Relaxed surfaces of Hg3I2As4O12 (P-1)

Miller indices refer to the conventional cell with roughly a = 4.8 Å, b = 4.9 Å, c = 16.5 Å, alpha = 94.8°, beta = 88.1°, gamma = 119.8°. A slab's termination, or an adsorbate's site, needn't be the most stable one. Unless it was free, the lattice is the bulk crystal's, which may come from another functional.

A (001) slab (4 As, 3 Hg, 2 I and 12 O atoms), relaxed in r2SCAN+rVV10:
21
Lattice="4.8278 0 0 -2.4126 4.2224 0 0 0 28.1205" pbc="T T F"
I 1.152 3.175 7.102
Hg 2.945 3.184 8.972
O 4.114 0.575 10.532
O 1.7 1.575 10.533
O -0.397 3.187 10.519
As 2.62 0.386 11.555
As 0.206 1.764 11.555
O 0.784 3.186 12.548
O 1.119 0.56 12.595
O 3.533 1.589 12.594
Hg 2.657 3.19 14.06
O 4.194 0.568 15.527
O 1.78 1.597 15.526
O -0.297 3.193 15.573
As 2.693 0.393 16.566
As 0.279 1.771 16.566
O 1.199 0.582 17.588
O 3.613 1.582 17.589
O 0.884 3.193 17.602
Hg 2.37 3.195 19.149
I -0.666 3.205 21.019
